Relaxed crystal structures

Y5Ag2Sb (I4/mcm), relaxed in r2SCAN+rVV10:
{"group": "I4/mcm", "cell": {"a": 8.058, "c": 13.077}, "sites": [["Y", "4c", 0, 0, 0], ["Y", "16l", 0.1555, 0.6555, 0.1468], ["Ag", "8h", 0.3663, 0.8663, 0], ["Sb", "4a", 0, 0, 0.25]]}

Zr5Ag2Sb (I4/mcm), relaxed in r2SCAN+rVV10:
{"group": "I4/mcm", "cell": {"a": 7.223, "c": 13.248}, "sites": [["Zr", "4c", 0, 0, 0], ["Zr", "16l", 0.1556, 0.6556, 0.1578], ["Ag", "8h", 0.3665, 0.8665, 0], ["Sb", "4a", 0, 0, 0.25]]}

Th5Ag2Sb (I4/mcm), relaxed in r2SCAN+rVV10:
{"group": "I4/mcm", "cell": {"a": 7.857, "c": 14.722}, "sites": [["Th", "4c", 0, 0, 0], ["Th", "16l", 0.1561, 0.6561, 0.1544], ["Ag", "8h", 0.3719, 0.8719, 0], ["Sb", "4a", 0, 0, 0.25]]}

Sc5Ag2Sb (I4/mcm), relaxed in r2SCAN+rVV10:
{"group": "I4/mcm", "cell": {"a": 7.563, "c": 12.143}, "sites": [["Sc", "4c", 0, 0, 0], ["Sc", "16l", 0.1537, 0.6537, 0.1492], ["Ag", "8h", 0.3636, 0.8636, 0], ["Sb", "4a", 0, 0, 0.25]]}

Y4Ag2Sb (I-42d), relaxed in r2SCAN+rVV10:
{"group": "I-42d", "cell": {"a": 9.228, "c": 8.747}, "sites": [["Y", "16e", 0.9351, 0.1781, 0.3147], ["Ag", "8d", 0.6211, 0.25, 0.125], ["Sb", "4a", 0, 0, 0]]}

La5Ag2Sb (I4/mcm), relaxed in r2SCAN+rVV10:
{"group": "I4/mcm", "cell": {"a": 8.546, "c": 13.344}, "sites": [["La", "4c", 0, 0, 0], ["La", "16l", 0.1586, 0.6586, 0.1498], ["Ag", "8h", 0.3703, 0.8703, 0], ["Sb", "4a", 0, 0, 0.25]]}

Y5Ag2Sb2 (Cmce), relaxed in r2SCAN+rVV10:
{"group": "Cmce", "cell": {"a": 15.434, "b": 8.007, "c": 7.89}, "sites": [["Y", "4a", 0, 0, 0], ["Y", "16g", 0.1326, 0.3312, 0.1646], ["Ag", "8f", 0, 0.1278, 0.3735], ["Sb", "8d", 0.2048, 0, 0]]}

Ca5Ag2Sb (I4/mcm), relaxed in r2SCAN+rVV10:
{"group": "I4/mcm", "cell": {"a": 7.981, "c": 14.713}, "sites": [["Ca", "4c", 0, 0, 0], ["Ca", "16l", 0.1691, 0.6691, 0.1434], ["Ag", "8h", 0.3767, 0.8767, 0], ["Sb", "4a", 0, 0, 0.25]]}

Lu5Ag2Sb (I4/mcm), relaxed in r2SCAN+rVV10:
{"group": "I4/mcm", "cell": {"a": 7.828, "c": 12.7}, "sites": [["Lu", "4c", 0, 0, 0], ["Lu", "16l", 0.1542, 0.6542, 0.1479], ["Ag", "8h", 0.3644, 0.8644, 0], ["Sb", "4a", 0, 0, 0.25]]}

Sm5Ag2Sb (I4/mcm), relaxed in r2SCAN+rVV10:
{"group": "I4/mcm", "cell": {"a": 8.205, "c": 13.154}, "sites": [["Sm", "4c", 0, 0, 0], ["Sm", "16l", 0.155, 0.655, 0.1476], ["Ag", "8h", 0.3671, 0.8671, 0], ["Sb", "4a", 0, 0, 0.25]]}

Tb5Ag2Sb (I4/mcm), relaxed in r2SCAN+rVV10:
{"group": "I4/mcm", "cell": {"a": 8.056, "c": 12.987}, "sites": [["Tb", "4c", 0, 0, 0], ["Tb", "16l", 0.155, 0.655, 0.1474], ["Ag", "8h", 0.3665, 0.8665, 0], ["Sb", "4a", 0, 0, 0.25]]}

Tb5Ag2Sb (Pna21), relaxed in r2SCAN+rVV10:
{"group": "Pna2_1", "cell": {"a": 12.554, "b": 7.082, "c": 9.542}, "sites": [["Tb", "4a", 0.0916, 0.6996, 0.058], ["Tb", "4a", 0.0959, 0.6618, 0.5046], ["Tb", "4a", 0.2261, 0.3541, 0.277], ["Tb", "4a", 0.2901, 0.8665, 0.2921], ["Tb", "4a", 0.5002, 0.4814, 0.2808], ["Ag", "4a", 0.9904, 0.433, 0.2802], ["Ag", "4a", 0.1561, 0.0995, 1.0317], ["Sb", "4a", 0.1603, 0.0982, 0.5359]]}

Tb5Ag2Sb (Fmmm), relaxed in r2SCAN+rVV10:
{"group": "Fmmm", "cell": {"a": 17.154, "b": 16.17, "c": 6.081}, "sites": [["Tb", "8i", 0, 0, 0.2452], ["Tb", "16o", 0.0988, 0.1876, 0], ["Tb", "16o", 0.3185, 0.1056, 0], ["Ag", "8f", 0.25, 0.25, 0.25], ["Ag", "8h", 0, 0.3414, 0], ["Sb", "8g", 0.1639, 0, 0]]}
